Relaxed surfaces of CuAu3Ta8 (P4/mmm)

Miller indices refer to the conventional cell with roughly a = 4.6 Å, c = 9.8 Å. A slab's termination, or an adsorbate's site, needn't be the most stable one. Unless it was free, the lattice is the bulk crystal's, which may come from another functional.

A (001) slab (12 Au, 4 Cu and 32 Ta atoms), relaxed in r2SCAN:
48
Lattice="6.774 0 0 0 6.774 0 0 0 33.1468" pbc="T T F"
Au 5.08 1.693 7.684
Au 5.08 5.08 7.684
Ta 0.26 0 9.009
Ta 3.127 0 8.978
Ta 0.26 3.387 8.978
Ta 3.127 3.387 9.009
Ta 5.08 1.693 10.387
Ta 5.08 5.08 10.387
Ta 1.693 1.693 10.623
Ta 1.693 5.08 10.623
Au 3.494 0 11.994
Cu 6.694 0 11.984
Cu 3.467 3.387 11.984
Au 6.667 3.387 11.994
Ta 1.693 1.693 13.489
Ta 5.08 1.693 13.496
Ta 1.693 5.08 13.489
Ta 5.08 5.08 13.496
Ta 0.023 0 14.993
Ta 3.374 0 15.027
Ta 0.013 3.387 15.027
Ta 3.364 3.387 14.993
Au 5.08 1.693 16.534
Au 5.08 5.08 16.534
Au 1.693 1.693 16.613
Au 1.693 5.08 16.613
Ta 3.4 0 18.12
Ta 6.761 3.387 18.12
Ta 6.751 0 18.153
Ta 3.41 3.387 18.153
Ta 1.693 1.693 19.651
Ta 5.08 1.693 19.658
Ta 1.693 5.08 19.651
Ta 5.08 5.08 19.658
Cu 0.08 0 21.163
Au 3.28 0 21.153
Au 0.107 3.387 21.153
Cu 3.307 3.387 21.163
Ta 5.08 1.693 22.524
Ta 5.08 5.08 22.524
Ta 1.693 1.693 22.76
Ta 1.693 5.08 22.76
Ta 6.514 0 24.138
Ta 3.647 3.387 24.138
Ta 3.647 0 24.169
Ta 6.514 3.387 24.169
Au 1.693 1.693 25.463
Au 1.693 5.08 25.463

A (001) slab (6 Au, 2 Cu and 16 Ta atoms), relaxed in r2SCAN with the first 12 atoms held:
24
Lattice="4.7899 0 0 0 4.7899 0 0 0 31.5976" pbc="T T F"
Cu 0 0 12.012
Au 2.395 2.395 12.012
Ta 2.395 0 13.497
Ta 0 2.395 13.497
Ta 0 0 14.994
Ta 2.395 2.395 15.024
Au 2.395 0 16.573
Au 0 2.395 16.573
Ta 2.395 2.395 18.123
Ta 0 0 18.152
Ta 2.395 0 19.65
Ta 0 2.395 19.65
Au 2.395 0 7.508
Au 0 2.395 7.508
Ta 2.395 2.395 9.019
Ta 0 0 9.053
Ta 2.395 0 10.533
Ta 0 2.395 10.533
Cu 0 0 21.143
Au 2.395 2.395 21.111
Ta 2.395 0 22.643
Ta 0 2.395 22.643
Ta 0 0 23.965
Ta 2.395 2.395 24.027

A (103) slab (12 Au, 4 Cu and 32 Ta atoms), relaxed in r2SCAN with the first 24 atoms held:
48
Lattice="4.7899 0 0 0 17.0214 0 0 0 23.9653" pbc="T T F"
Ta 0 11.752 10.037
Ta 0 14.576 10.017
Au 0 0.423 10.067
Ta 0 3.291 10.116
Ta 0 6.116 10.097
Cu 0 8.934 10.067
Ta 2.395 9.73 11.32
Ta 2.395 12.57 11.326
Ta 2.395 1.254 11.375
Ta 2.395 4.094 11.381
Au 2.395 6.912 11.35
Au 2.395 15.423 11.35
Cu 0 4.89 12.634
Ta 0 7.708 12.604
Ta 0 10.533 12.585
Au 0 13.401 12.634
Ta 0 2.072 12.664
Ta 0 16.269 12.684
Ta 2.395 0.05 13.948
Au 2.395 2.868 13.918
Ta 2.395 5.686 13.888
Ta 2.395 8.527 13.894
Au 2.395 11.379 13.918
Ta 2.395 14.231 13.942
Au 0 4.251 7.578
Ta 0 15.601 7.573
Ta 0 1.346 7.662
Ta 0 7.127 7.672
Cu 0 12.805 7.74
Ta 0 9.888 7.841
Au 2.395 2.584 8.224
Au 2.395 11.173 8.296
Ta 2.395 5.341 8.744
Ta 2.395 13.869 8.703
Ta 2.395 16.689 8.693
Ta 2.395 8.204 8.805
Ta 0 6.446 15.233
Cu 0 0.783 15.264
Ta 0 3.62 15.268
Ta 0 12.18 15.283
Ta 0 15.024 15.288
Au 0 9.238 15.719
Ta 2.395 1.937 16.322
Ta 2.395 10.462 16.326
Ta 2.395 4.69 16.362
Au 2.395 7.552 16.418
Ta 2.395 13.251 16.391
Au 2.395 16.145 16.464
